Relaxed crystal structures

ZnSiAs2 (P-4m2), relaxed in r2SCAN+rVV10:
{"group": "P-4m2", "cell": {"a": 3.876, "c": 5.649}, "sites": [["Zn", "1a", 0, 0, 0], ["Si", "1c", 0.5, 0.5, 0.5], ["As", "2g", 0, 0.5, 0.2532]]}

ZnSi2S (R3m), relaxed in r2SCAN+rVV10:
{"group": "R3m", "cell": {"a": 3.81, "c": 18.925}, "sites": [["Zn", "3a", 0, 0, 0], ["Si", "3a", 0, 0, 0.1256], ["Si", "3a", 0, 0, 0.4998], ["S", "3a", 0, 0, 0.6174]]}

ZnAlAsSe (R3m), relaxed in r2SCAN+rVV10:
{"group": "R3m", "cell": {"a": 3.997, "c": 19.565}, "sites": [["Zn", "3a", 0, 0, 0], ["As", "3a", 0, 0, 0.1234], ["Al", "3a", 0, 0, 0.4961], ["Se", "3a", 0, 0, 0.6207]]}

ZnPo (F-43m), relaxed in r2SCAN+rVV10:
{"group": "F-43m", "cell": {"a": 6.287}, "sites": [["Zn", "4a", 0, 0, 0], ["Po", "4c", 0.25, 0.25, 0.25]]}

ZnGeAs2 (I-42d), relaxed in r2SCAN+rVV10:
{"group": "I-42d", "cell": {"a": 5.651, "c": 11.153}, "sites": [["Zn", "4a", 0, 0, 0], ["Ge", "4b", 0, 0, 0.5], ["As", "8d", 0.2507, 0.25, 0.125]]}

ZnSiAs2 (P-42c), relaxed in r2SCAN+rVV10:
{"group": "P-42c", "cell": {"a": 5.577, "c": 10.923}, "sites": [["Zn", "2e", 0, 0, 0], ["Zn", "2b", 0.5, 0, 0.25], ["Si", "2f", 0.5, 0.5, 0], ["Si", "2d", 0, 0.5, 0.25], ["As", "8n", 0.2455, 0.2574, 0.1244]]}

ZnGaAsS (R3m), relaxed in r2SCAN+rVV10:
{"group": "R3m", "cell": {"a": 3.907, "c": 19.088}, "sites": [["Zn", "3a", 0, 0, 0], ["As", "3a", 0, 0, 0.1268], ["Ga", "3a", 0, 0, 0.5028], ["S", "3a", 0, 0, 0.6254]]}

ZnGaAsS (R3m), relaxed in r2SCAN+rVV10:
{"group": "R3m", "cell": {"a": 3.908, "c": 38.156}, "sites": [["Zn", "3a", 0, 0, 0], ["As", "3a", 0, 0, 0.0635], ["Ga", "3a", 0, 0, 0.7517], ["As", "3a", 0, 0, 0.8167], ["Ga", "3a", 0, 0, 0.5046], ["S", "3a", 0, 0, 0.566], ["Zn", "3a", 0, 0, 0.2528], ["S", "3a", 0, 0, 0.3127]]}
